Relaxed point defects in Al3Na9Sb2As4 (Ibam)

Each is one defect in a periodic cell, named by the atoms that it adds and removes. Nearby atoms may have rearranged, and its site needn't be the most stable one. Unless it was free, the lattice is the bulk crystal's, which may come from another functional.

One As vacancy (Al12As15Na36Sb8, charge +3), loosely relaxed in r2SCAN+rVV10:
71
Lattice="3.425 6.9672 9.4601 -3.425 6.9672 -9.4601 -13.7001 0 0" pbc="T T T"
Na -13.679 7.011 -7.776
Al -3.353 7.033 -7.76
Al -10.266 6.978 -7.739
Na -6.798 7.003 -7.697
As -8.861 5.539 -6.243
As -11.641 8.427 -6.224
As -15.737 5.568 -6.147
As -4.692 8.484 -6.098
Al -3.693 6.707 -4.862
Na -13.54 6.828 -4.8
Al -10.239 6.982 -4.718
Na -6.928 6.982 -4.714
Na -12.455 2.72 -3.257
Na -2.207 4.168 -3.221
As -4.92 5.444 -3.213
As -11.61 5.536 -3.178
As -8.872 8.472 -3.198
Na -5.1 9.571 -3.198
Na -11.499 9.693 -3.22
Na -5.513 2.57 -3.089
Na -8.966 4.257 -3.114
Na -8.211 11.343 -3.108
Na -13.667 6.808 -1.662
Al -10.241 7.009 -1.691
Na -6.893 7.055 -1.684
Al -3.712 6.591 -1.459
Na -1.699 2.239 -0.19
Sb -4.667 8.625 -0.184
Na -11.987 11.592 -0.172
Na -11.715 4.596 -0.137
Sb -5.349 1.531 0.017
Sb -12.226 1.61 -0.02
Na -8.45 2.35 -0.001
Sb -2.011 5.273 -0.043
Sb -8.732 5.451 0.018
Sb -11.826 8.523 -0.018
Na -8.801 9.387 -0.002
Sb -8.32 12.375 0.017
Na -5.224 11.648 0.084
Sb -1.388 12.401 0.069
Na -5.371 4.527 0.32
Na -1.556 9.33 0.274
Na 0.008 6.837 1.709
Al -10.271 6.973 1.689
Al -3.383 6.988 1.665
Na -6.803 7.192 1.666
Na -12.393 2.831 2.833
As -4.81 5.597 3.131
Na -11.56 9.652 3.1
Na -1.295 11.148 3.054
Na -8.039 11.215 3.105
Na -8.953 4.308 3.154
As -11.632 5.538 3.212
As -8.912 8.447 3.18
As -2.007 8.374 3.171
Na -5.561 2.71 3.282
Na -2.177 4.322 3.286
Na -4.632 9.685 3.353
Al -10.244 6.99 4.71
Na -6.861 6.978 4.698
Al -3.409 6.961 4.712
Na -0.002 6.996 4.712
Na 2.018 4.619 6.177
As -8.893 5.527 6.241
As -2.042 5.501 6.228
As -4.771 8.386 6.241
As 2.037 8.354 6.257
Na -6.831 7.006 7.725
Al -3.411 6.945 7.766
Na -0.005 6.898 7.765
Al -10.23 6.979 7.756

One As vacancy (Al12As15Na36Sb8, charge -1), relaxed in r2SCAN+rVV10:
71
Lattice="3.425 6.9672 9.4601 -3.425 6.9672 -9.4601 -13.7001 0 0" pbc="T T T"
Al -10.247 6.948 -7.807
Na -13.711 6.905 -7.682
Na -6.788 7.012 -7.685
Al -3.393 6.999 -7.577
As -8.893 5.532 -6.263
As -11.639 8.407 -6.35
As -15.745 5.571 -6.027
As -4.717 8.437 -6
Al -10.326 6.985 -4.765
Na -6.906 6.997 -4.702
Na -13.805 7.335 -4.684
Al -3.57 6.809 -4.471
Na -5.498 2.446 -3.193
Na -12.399 2.69 -3.217
Na -2.228 4.225 -3.2
Na -8.824 4.37 -3.175
As -5.15 5.239 -3.206
As -11.755 5.595 -3.25
As -8.973 8.42 -3.231
Na -11.593 9.711 -3.158
Na -4.21 9.711 -3.16
Na -14.666 11.022 -3.151
Na -8.1 11.182 -3.144
Al -3.557 6.779 -1.889
Na -13.862 7.178 -1.801
Al -10.363 6.992 -1.726
Na -6.903 7.035 -1.735
Na -1.652 2.306 -0.127
Na -5.15 4.582 -0.145
Na -11.97 4.658 -0.136
Sb -1.97 5.37 -0.115
Sb -4.782 8.52 -0.13
Na -12.021 11.637 -0.106
Sb -5.319 1.52 -0.042
Na -8.435 2.377 0.039
Sb -8.847 5.44 -0.03
Sb -11.807 8.576 -0.002
Na -8.728 9.311 0.008
Na -5.239 11.553 0.04
Sb -8.34 12.335 -0.014
Sb -12.241 1.578 0.09
Sb -1.377 12.412 0.119
Na -1.704 9.375 0.182
Al -3.401 6.928 1.619
Na -6.83 7.02 1.646
Na -0.002 6.896 1.677
Al -10.282 7.024 1.688
Na -5.611 2.712 3.12
Na -12.393 2.801 3.102
As -4.81 5.529 3.133
Na -11.563 9.673 3.14
Na -9.035 4.272 3.161
As -11.621 5.578 3.193
As -2.039 8.347 3.167
As -8.863 8.453 3.21
Na -4.696 9.648 3.235
Na -8.165 11.303 3.218
Na -2.18 4.239 3.257
Na -1.327 11.243 3.299
Al -3.445 6.929 4.7
Na 0.025 6.896 4.728
Al -10.248 6.996 4.734
Na -6.818 6.977 4.701
As -2.07 5.494 6.236
As -4.798 8.382 6.235
As -8.81 5.653 6.27
As 2.037 8.39 6.267
Na 0.054 6.797 7.734
Al -3.436 6.936 7.748
Al -10.244 6.996 7.788
Na -6.829 7.064 7.779

One As vacancy (Al12As15Na36Sb8, atomic moments summing to 0.2 μB), relaxed in r2SCAN+rVV10:
71
Lattice="3.425 6.9672 9.4601 -3.425 6.9672 -9.4601 -13.7001 0 0" pbc="T T T"
Al -10.266 6.95 -7.785
Na -13.701 6.935 -7.711
Na -6.794 7 -7.688
Al -3.378 6.99 -7.61
As -8.895 5.534 -6.253
As -11.649 8.42 -6.312
As -15.732 5.566 -6.063
As -4.697 8.434 -6.031
Al -10.31 6.988 -4.752
Na -6.894 6.993 -4.703
Na -13.756 7.203 -4.705
Al -3.536 6.819 -4.497
Na -5.504 2.462 -3.183
Na -12.428 2.711 -3.207
Na -2.212 4.219 -3.19
Na -8.87 4.351 -3.171
As -5.083 5.27 -3.21
As -11.734 5.589 -3.23
As -8.949 8.422 -3.221
Na -11.543 9.725 -3.178
Na -4.412 9.669 -3.175
Na -14.769 11.172 -3.162
Na -8.099 11.196 -3.145
Al -3.519 6.805 -1.876
Na -13.835 7.107 -1.775
Al -10.337 6.997 -1.716
Na -6.883 7.025 -1.727
Na -11.936 4.652 -0.151
Na -1.664 2.307 -0.118
Na -5.136 4.584 -0.129
Sb -1.974 5.36 -0.102
Sb -4.765 8.537 -0.133
Na -11.989 11.638 -0.095
Sb -5.345 1.519 -0.015
Na -8.443 2.375 0.032
Sb -8.835 5.441 -0.015
Sb -11.812 8.561 0.002
Na -8.728 9.314 0.006
Na -5.241 11.565 0.048
Sb -8.34 12.338 -0.007
Sb -12.24 1.581 0.06
Sb -1.381 12.396 0.099
Na -1.713 9.366 0.284
Al -3.406 6.931 1.627
Na -6.825 7.036 1.643
Na -0.013 6.872 1.684
Al -10.293 6.994 1.691
Na -12.398 2.813 2.985
Na -5.608 2.714 3.123
Na -8.996 4.294 3.145
As -4.819 5.536 3.136
Na -11.58 9.665 3.143
Na -2.197 4.236 3.237
As -11.633 5.564 3.22
As -8.892 8.437 3.193
As -2.037 8.354 3.172
Na -4.681 9.652 3.223
Na -8.146 11.284 3.205
Na -1.311 11.248 3.313
Al -3.443 6.933 4.696
Na 0.012 6.943 4.733
Al -10.257 6.997 4.739
Na -6.828 6.978 4.698
As -2.058 5.5 6.23
As -4.793 8.384 6.236
As -8.833 5.618 6.267
As 2.036 8.386 6.279
Na 0.032 6.837 7.761
Al -3.434 6.934 7.753
Al -10.249 6.99 7.79
Na -6.825 7.043 7.761

One As vacancy (Al12As15Na36Sb8, charge +2, atomic moments summing to 0.3 μB), relaxed in r2SCAN+rVV10:
71
Lattice="3.425 6.9672 9.4601 -3.425 6.9672 -9.4601 -13.7001 0 0" pbc="T T T"
Na -13.692 6.977 -7.743
Al -10.274 6.969 -7.746
Na -6.806 7.029 -7.683
Al -3.364 7.008 -7.676
As -8.872 5.54 -6.246
As -11.655 8.424 -6.23
As -15.737 5.558 -6.106
As -4.679 8.46 -6.046
Na -13.609 6.898 -4.763
Al -10.252 6.983 -4.723
Na -6.898 6.971 -4.708
Al -3.577 6.776 -4.65
Na -12.47 2.725 -3.225
Na -2.229 4.157 -3.202
As -4.983 5.355 -3.216
As -11.639 5.548 -3.189
As -8.877 8.448 -3.205
Na -4.931 9.607 -3.189
Na -11.476 9.699 -3.205
Na -1.359 11.52 -3.247
Na -5.526 2.519 -3.11
Na -8.948 4.281 -3.134
Na -8.174 11.301 -3.129
Al -3.563 6.732 -1.725
Na -13.72 6.897 -1.7
Al -10.259 7.002 -1.697
Na -6.863 7.029 -1.704
Na -1.662 2.284 -0.166
Na -11.8 4.608 -0.152
Sb -4.694 8.588 -0.178
Sb -2.001 5.322 -0.088
Na -11.98 11.608 -0.132
Sb -5.366 1.542 0.016
Sb -12.233 1.58 0.013
Na -8.451 2.355 0.009
Sb -8.765 5.442 0.007
Sb -11.816 8.538 -0.015
Na -8.755 9.355 -0.038
Sb -8.326 12.362 0.015
Na -5.223 4.597 0.094
Na -5.223 11.606 0.079
Sb -1.392 12.401 0.098
Na -1.599 9.351 0.312
Al -3.388 6.973 1.633
Na -0.002 6.838 1.695
Al -10.281 6.969 1.686
Na -6.812 7.129 1.656
Na -12.432 2.838 2.842
Na -8.956 4.313 3.148
As -4.814 5.577 3.116
Na -11.581 9.655 3.112
Na -8.074 11.225 3.134
Na -5.593 2.718 3.189
Na -2.197 4.285 3.243
As -11.639 5.538 3.222
As -8.917 8.433 3.184
As -2.017 8.373 3.167
Na -1.303 11.212 3.205
Na -4.632 9.681 3.291
Al -10.254 6.987 4.722
Na -6.86 6.968 4.695
Al -3.424 6.951 4.692
Na -0.009 6.986 4.714
As -2.047 5.512 6.226
As -4.787 8.375 6.233
As -8.892 5.529 6.253
As 2.03 8.345 6.274
Na -6.837 7.008 7.734
Al -3.423 6.94 7.767
Na -0.003 6.881 7.789
Al -10.244 6.97 7.782

One As vacancy (Al24As31Na72Sb16, charge +1), relaxed in r2SCAN+rVV10:
143
Lattice="-6.8501 -13.9344 0 -10.2751 6.9672 9.4601 -10.2751 6.9672 -9.4601" pbc="T T T"
Al -13.689 0.003 -7.761
Al -17.076 -6.946 -7.663
Na -15.851 -4.145 -6.608
Na -12.407 -2.664 -6.294
Na -14.93 2.717 -6.28
Na -8.105 2.677 -6.272
Na -19.261 -2.672 -6.247
As -15.085 -1.419 -6.229
As -12.299 1.434 -6.247
Na -11.555 4.279 -6.222
As -18.371 -5.487 -6.065
As -8.87 5.546 -6.132
Na -13.689 -6.963 -4.735
Al -10.276 -6.948 -4.71
Al -20.544 0.002 -4.727
Na -17.148 0.049 -4.738
Al -13.691 0.018 -4.723
Na -10.255 -0.018 -4.719
Al -17.11 6.973 -4.714
Na -13.701 6.967 -4.688
Al -10.293 6.866 -4.554
As -11.689 -8.372 -3.191
As -8.873 -5.529 -3.186
Na -18.48 -4.334 -3.18
Na -21.824 -2.682 -3.158
Na -8.075 -2.698 -3.166
Na -15.06 -2.456 -3.204
As -19.148 -1.446 -3.201
As -12.325 -1.431 -3.192
As -5.426 -1.442 -3.193
As -21.915 1.434 -3.191
As -15.089 1.421 -3.185
As -8.202 1.409 -3.189
Na -12.405 2.567 -3.158
Na -5.574 2.694 -3.153
Na -9.038 4.183 -3.151
As -11.781 5.363 -3.202
As -18.482 5.529 -3.189
As -15.735 8.423 -3.187
Na -11.428 -4.19 -3.143
Na -19.266 2.701 -3.146
Na -15.783 4.294 -3.136
Al -10.265 6.88 -1.847
Al -10.283 -6.95 -1.685
Na -6.845 -6.959 -1.691
Na -13.737 -6.94 -1.715
Na -23.952 -0.013 -1.704
Al -20.534 -0.002 -1.68
Na -17.135 0.019 -1.681
Al -13.698 0.004 -1.664
Na -10.246 -0.017 -1.697
Al -6.814 -0.016 -1.676
Na -3.392 -0.002 -1.696
Na -20.541 6.968 -1.692
Al -17.112 6.971 -1.681
Na -13.69 6.975 -1.693
Na -8.483 -11.606 -0.059
Na -5.039 -9.29 -0.138
Sb -18.451 -5.376 -0.121
Sb -8.798 5.384 -0.065
Na -11.925 -9.316 -0.026
Sb -8.815 -8.558 0
Sb -11.776 -5.37 -0.005
Sb -4.875 -5.372 0.018
Na -8.643 -4.636 0.026
Na -18.893 -2.333 -0.004
Na -12.034 -2.308 0.004
Sb -22.004 -1.59 0.016
Sb -15.166 -1.586 0.014
Sb -8.29 -1.589 0.017
Sb -25.922 1.562 0.007
Sb -19.088 1.589 0.026
Sb -12.212 1.572 0.016
Sb -5.351 1.58 0.019
Na -22.198 2.339 0.006
Na -15.321 2.344 0.026
Na -8.465 2.32 0.02
Na -18.746 4.64 0.024
Na -11.95 4.634 -0.04
Sb -22.497 5.386 0.014
Sb -15.632 5.4 0.02
Sb -18.592 8.553 0.017
Na -22.313 9.335 0.026
Na -15.521 9.307 -0.022
Na -18.882 11.605 -0.022
Na -5.159 -2.307 0.055
Sb -1.427 -1.526 0.079
Na -15.385 -4.603 0.299
Al -17.088 -6.97 1.659
Na -13.686 -7.029 1.717
Al -10.29 -6.983 1.694
Na -6.847 -6.971 1.7
Na -23.961 -0.01 1.725
Al -20.552 0.002 1.717
Na -17.123 0 1.73
Al -13.679 -0.002 1.713
Na -10.258 -0.01 1.735
Al -6.832 0.006 1.712
Na -20.532 6.959 1.729
Al -17.105 6.974 1.711
Na -13.658 7.04 1.679
Na -3.377 0.09 1.793
As -11.649 -8.417 3.219
As -15.72 -5.527 3.2
As -8.912 -5.529 3.186
Na -18.379 -4.267 3.194
Na -11.565 -4.279 3.151
Na -21.806 -2.698 3.178
Na -8.096 -2.7 3.172
As -19.169 -1.431 3.233
As -12.308 -1.442 3.226
As -5.44 -1.418 3.22
As -15.065 1.437 3.215
As -8.225 1.443 3.22
As -21.935 1.463 3.231
Na -19.257 2.693 3.168
Na -12.393 2.7 3.159
Na -5.596 2.708 3.197
Na -15.815 4.284 3.166
Na -8.99 4.271 3.177
As -18.477 5.526 3.22
As -11.631 5.554 3.167
As -15.718 8.413 3.213
Na -14.969 -2.641 3.256
Al -17.112 -6.965 4.719
Na -13.693 -6.967 4.745
Al -13.68 0.013 4.746
Al -17.089 6.959 4.741
Na -13.678 6.955 4.721
Na -17.115 0.004 4.756
Na -10.262 -0.002 4.753
As -18.488 -5.527 6.247
Na -15.83 -4.285 6.287
Na -19.292 -2.69 6.299
Na -12.41 -2.688 6.301
As -15.064 -1.431 6.273
As -12.301 1.454 6.269
Na -14.968 2.696 6.311
Na -8.138 2.681 6.306
Na -11.561 4.284 6.315
As -8.897 5.524 6.254
Al -17.116 -6.967 7.764
Al -13.677 0.019 7.781

One As vacancy (Al12As15Na36Sb8, charge +3), loosely relaxed in HSE06:
71
Lattice="3.425 6.9672 9.4601 -3.425 6.9672 -9.4601 -13.7001 0 0" pbc="T T T"
Na -13.674 7.021 -7.79
Al -3.349 7.034 -7.761
Al -10.266 6.976 -7.745
Na -6.794 7.007 -7.706
As -8.865 5.542 -6.25
As -15.736 5.57 -6.151
As -11.638 8.421 -6.228
As -4.682 8.485 -6.098
Al -3.702 6.696 -4.874
Na -13.534 6.828 -4.81
Al -10.24 6.981 -4.721
Na -6.932 6.98 -4.717
Na -12.475 2.738 -3.247
Na -2.203 4.159 -3.218
As -4.908 5.445 -3.209
As -11.608 5.542 -3.176
As -8.88 8.463 -3.197
Na -5.1 9.591 -3.188
Na -11.5 9.703 -3.209
Na -5.523 2.583 -3.076
Na -8.978 4.251 -3.107
Na -8.215 11.328 -3.09
Al -10.245 7.01 -1.687
Na -6.883 7.062 -1.68
Na -13.657 6.801 -1.65
Al -3.718 6.581 -1.447
Na -1.69 2.259 -0.19
Sb -4.655 8.641 -0.174
Na -11.998 11.581 -0.168
Na -11.714 4.579 -0.129
Sb -5.359 1.524 0.014
Sb -12.236 1.607 -0.02
Na -8.448 2.369 -0.001
Sb -2.006 5.265 -0.043
Sb -8.739 5.459 0.013
Sb -11.818 8.52 -0.013
Na -8.815 9.408 -0.013
Sb -8.311 12.378 0.021
Na -5.228 11.636 0.081
Sb -1.381 12.401 0.073
Na -5.38 4.503 0.336
Na -1.549 9.34 0.266
Na 0.009 6.833 1.706
Al -10.272 6.973 1.683
Al -3.376 6.985 1.654
Na -6.807 7.184 1.658
Na -12.393 2.836 2.813
Na -1.27 11.129 3.035
Na -8.959 4.298 3.143
As -4.798 5.599 3.127
Na -11.563 9.654 3.097
Na -8.02 11.198 3.099
As -11.623 5.536 3.214
As -8.918 8.445 3.173
As -2.014 8.373 3.164
Na -5.594 2.727 3.28
Na -2.172 4.31 3.268
Na -4.625 9.701 3.357
Al -10.244 6.994 4.711
Na -6.85 6.987 4.697
Al -3.409 6.964 4.712
Na 0.006 6.997 4.711
Na 2.026 4.614 6.19
As -8.901 5.532 6.244
As -2.051 5.504 6.223
As -4.763 8.386 6.248
As 2.041 8.35 6.266
Na -6.833 7.007 7.734
Al -3.412 6.943 7.771
Na -0.015 6.893 7.776
Al -10.231 6.981 7.766

One As vacancy (Al12As15Na36Sb8, charge +2, atomic moments summing to 0.3 μB), loosely relaxed in HSE06:
71
Lattice="3.425 6.9672 9.4601 -3.425 6.9672 -9.4601 -13.7001 0 0" pbc="T T T"
Na -13.686 6.981 -7.754
Al -10.277 6.97 -7.753
Na -6.795 7.028 -7.695
Al -3.362 7.009 -7.679
As -8.877 5.546 -6.254
As -11.653 8.417 -6.234
As -15.74 5.558 -6.111
As -4.664 8.456 -6.043
Na -13.614 6.901 -4.765
Al -3.572 6.773 -4.651
Al -10.255 6.983 -4.725
Na -6.901 6.972 -4.711
Na -12.488 2.74 -3.219
Na -2.222 4.151 -3.201
As -4.97 5.364 -3.207
As -11.638 5.554 -3.187
As -8.887 8.442 -3.198
Na -4.934 9.611 -3.177
Na -11.481 9.712 -3.197
Na -1.355 11.512 -3.242
Na -5.533 2.537 -3.104
Na -8.963 4.27 -3.127
Na -8.168 11.287 -3.121
Al -3.557 6.733 -1.716
Na -13.711 6.89 -1.693
Al -10.265 7.003 -1.69
Na -6.86 7.03 -1.694
Na -1.662 2.301 -0.165
Na -11.782 4.591 -0.151
Sb -4.689 8.592 -0.178
Sb -1.996 5.318 -0.091
Na -12.004 11.591 -0.121
Sb -5.379 1.535 0.013
Sb -12.24 1.582 0.016
Na -8.458 2.377 0.01
Sb -8.767 5.452 0.006
Sb -11.814 8.533 -0.014
Na -8.78 9.377 -0.032
Sb -8.317 12.365 0.015
Na -5.202 4.568 0.095
Na -5.229 11.592 0.077
Sb -1.39 12.396 0.099
Na -1.599 9.362 0.3
Al -3.383 6.972 1.618
Na -6.811 7.135 1.647
Na -0.001 6.833 1.687
Al -10.282 6.973 1.681
Na -12.428 2.845 2.832
Na -8.971 4.297 3.136
As -4.799 5.58 3.109
Na -11.57 9.662 3.103
Na -8.05 11.207 3.125
Na -5.618 2.739 3.19
Na -2.189 4.268 3.23
As -11.63 5.54 3.221
As -8.92 8.429 3.18
As -2.026 8.37 3.157
Na -1.297 11.199 3.2
Na -4.638 9.692 3.298
Al -10.251 6.99 4.723
Na -6.847 6.973 4.694
Al -3.422 6.953 4.692
Na 0.001 6.987 4.712
As -2.053 5.512 6.225
As -4.779 8.373 6.241
As -8.903 5.534 6.259
As 2.037 8.343 6.282
Na -6.841 7.006 7.745
Al -3.423 6.939 7.771
Na -0.014 6.883 7.796
Al -10.246 6.97 7.795

One As vacancy (Al12As15Na36Sb8, charge +1), relaxed in HSE06:
71
Lattice="3.425 6.9672 9.4601 -3.425 6.9672 -9.4601 -13.7001 0 0" pbc="T T T"
Al -10.29 6.964 -7.757
Na -13.68 6.935 -7.739
Al -3.373 6.988 -7.665
Na -6.809 7.055 -7.697
As -8.891 5.553 -6.248
As -11.672 8.413 -6.236
As -15.744 5.547 -6.134
As -4.654 8.443 -6.064
Na -13.703 6.961 -4.735
Al -10.277 6.986 -4.723
Na -6.864 6.966 -4.705
Al -3.452 6.86 -4.548
Na -12.44 2.718 -3.197
Na -2.204 4.183 -3.175
Na -8.965 4.286 -3.157
As -4.945 5.364 -3.207
As -11.682 5.572 -3.195
As -8.896 8.411 -3.193
Na -4.75 9.601 -3.172
Na -11.466 9.724 -3.17
Na -1.357 11.466 -3.203
Na -5.607 2.586 -3.126
Na -8.078 11.218 -3.142
Al -3.419 6.87 -1.856
Na -13.763 7.01 -1.721
Al -10.29 6.994 -1.687
Na -6.847 6.971 -1.696
Na -11.914 4.617 -0.179
Na -1.609 2.346 -0.106
Na -5.064 4.584 -0.069
Sb -1.963 5.374 -0.09
Sb -4.731 8.54 -0.143
Sb -12.222 1.549 0.018
Sb -5.419 1.546 0.015
Na -8.501 2.364 -0.011
Sb -8.837 5.426 0.002
Sb -11.796 8.547 -0.003
Na -8.729 9.337 -0.004
Na -12.046 11.592 -0.037
Sb -8.297 12.343 0.01
Na -5.206 11.57 0.058
Sb -1.419 12.415 0.081
Na -1.706 9.392 0.326
Al -3.395 6.949 1.625
Na -6.817 7.038 1.64
Na -0.009 6.876 1.695
Al -10.302 6.961 1.684
Na -12.418 2.829 2.839
Na -5.64 2.743 3.145
Na -8.996 4.29 3.129
As -4.786 5.542 3.13
Na -11.556 9.675 3.126
Na -8.084 11.219 3.15
Na -2.154 4.259 3.203
As -11.653 5.549 3.239
As -8.909 8.402 3.179
As -2.051 8.379 3.173
Na -4.675 9.674 3.207
Na -1.309 11.251 3.304
Na -6.844 6.933 4.694
Al -3.427 6.942 4.696
Al -10.257 6.986 4.733
Na 0.001 7.019 4.726
As -2.029 5.52 6.234
As -4.806 8.352 6.241
As -8.919 5.525 6.263
As 2.062 8.372 6.287
Na -6.839 6.944 7.745
Al -3.426 6.934 7.769
Na -0.016 6.947 7.796
Al -10.254 6.969 7.799

One As vacancy (Al12As15Na36Sb8, atomic moments summing to 0.2 μB), relaxed in HSE06:
71
Lattice="3.425 6.9672 9.4601 -3.425 6.9672 -9.4601 -13.7001 0 0" pbc="T T T"
Al -10.267 6.949 -7.791
Na -13.697 6.931 -7.716
Na -6.788 7.005 -7.692
Al -3.379 6.992 -7.614
As -8.903 5.537 -6.26
As -11.646 8.412 -6.312
As -15.741 5.57 -6.065
As -4.686 8.43 -6.026
Al -10.309 6.987 -4.75
Na -6.895 6.989 -4.702
Na -13.768 7.21 -4.697
Al -3.532 6.82 -4.491
Na -5.508 2.478 -3.176
Na -12.445 2.724 -3.199
Na -2.209 4.21 -3.194
Na -8.888 4.337 -3.162
As -5.074 5.273 -3.206
As -11.731 5.595 -3.224
As -8.954 8.421 -3.216
Na -11.55 9.729 -3.167
Na -4.403 9.676 -3.165
Na -14.77 11.151 -3.159
Na -8.076 11.187 -3.14
Al -3.515 6.807 -1.88
Na -13.835 7.115 -1.762
Al -10.337 7 -1.708
Na -6.874 7.03 -1.723
Na -11.926 4.639 -0.154
Na -1.655 2.326 -0.121
Na -5.136 4.57 -0.128
Sb -1.984 5.365 -0.116
Sb -4.754 8.532 -0.141
Na -12.016 11.611 -0.087
Sb -5.355 1.515 -0.017
Na -8.444 2.391 0.029
Sb -8.838 5.444 -0.02
Sb -11.81 8.558 0.004
Na -8.747 9.337 0.01
Na -5.247 11.544 0.046
Sb -8.328 12.344 -0.005
Sb -12.248 1.576 0.065
Sb -1.375 12.398 0.108
Na -1.718 9.383 0.272
Al -3.404 6.933 1.611
Na -6.83 7.044 1.639
Na -0.011 6.866 1.677
Al -10.293 6.998 1.685
Na -12.405 2.818 2.982
Na -5.625 2.728 3.121
Na -9.001 4.284 3.136
As -4.806 5.54 3.129
Na -11.564 9.681 3.135
Na -2.188 4.228 3.219
As -11.622 5.564 3.217
As -2.043 8.35 3.161
As -8.898 8.432 3.193
Na -4.674 9.665 3.22
Na -8.141 11.265 3.194
Na -1.309 11.231 3.312
Al -3.438 6.934 4.694
Na 0.023 6.936 4.727
Al -10.255 6.996 4.74
Na -6.823 6.985 4.699
As -2.057 5.505 6.229
As -4.783 8.38 6.24
As -8.841 5.621 6.273
As 2.043 8.383 6.284
Na 0.034 6.831 7.771
Al -3.431 6.933 7.756
Al -10.251 6.988 7.801
Na -6.83 7.048 7.771

One As vacancy (Al12As15Na36Sb8, charge -1), relaxed in HSE06:
71
Lattice="3.425 6.9672 9.4601 -3.425 6.9672 -9.4601 -13.7001 0 0" pbc="T T T"
Al -10.247 6.943 -7.816
Na -13.712 6.91 -7.694
Na -6.786 7.016 -7.688
Al -3.392 7.002 -7.579
As -11.629 8.395 -6.358
As -8.902 5.531 -6.271
As -15.752 5.576 -6.027
As -4.708 8.431 -5.997
Al -10.325 6.982 -4.763
Na -6.912 6.995 -4.698
Na -13.809 7.353 -4.681
Al -3.573 6.805 -4.464
Na -5.497 2.445 -3.187
Na -12.406 2.703 -3.212
Na -2.222 4.22 -3.204
Na -8.833 4.358 -3.166
As -5.148 5.233 -3.2
As -11.752 5.598 -3.242
As -8.981 8.421 -3.225
Na -11.597 9.715 -3.156
Na -4.17 9.717 -3.156
Na -14.654 10.981 -3.154
Na -8.078 11.172 -3.134
Al -3.563 6.777 -1.89
Na -13.867 7.198 -1.8
Al -10.363 6.992 -1.719
Na -6.895 7.043 -1.732
Na -1.659 2.325 -0.128
Na -11.959 4.648 -0.135
Na -5.159 4.57 -0.142
Sb -1.978 5.373 -0.132
Sb -4.769 8.517 -0.141
Na -12.039 11.613 -0.106
Sb -5.332 1.516 -0.041
Na -8.438 2.394 0.039
Sb -8.847 5.446 -0.032
Sb -11.805 8.573 0.002
Na -8.747 9.332 0.014
Na -5.244 11.532 0.037
Sb -8.335 12.338 -0.01
Sb -12.261 1.582 0.093
Sb -1.367 12.416 0.131
Na -1.711 9.392 0.161
Al -3.404 6.93 1.605
Na -6.838 7.027 1.642
Na -0.007 6.894 1.663
Al -10.279 7.026 1.679
Na -5.627 2.723 3.117
Na -12.391 2.813 3.115
As -4.802 5.532 3.129
Na -11.558 9.684 3.14
Na -2.177 4.227 3.243
Na -9.037 4.25 3.156
As -11.609 5.589 3.186
As -2.045 8.34 3.156
As -8.876 8.448 3.208
Na -4.684 9.658 3.228
Na -8.159 11.286 3.214
Na -1.327 11.227 3.304
Al -3.441 6.928 4.699
Na 0.034 6.902 4.728
Al -10.249 6.998 4.738
Na -6.815 6.989 4.703
As -2.067 5.496 6.235
As -4.788 8.378 6.24
As -8.816 5.661 6.276
As 2.046 8.391 6.279
Na 0.058 6.793 7.75
Al -3.434 6.932 7.751
Al -10.247 6.995 7.801
Na -6.833 7.071 7.786
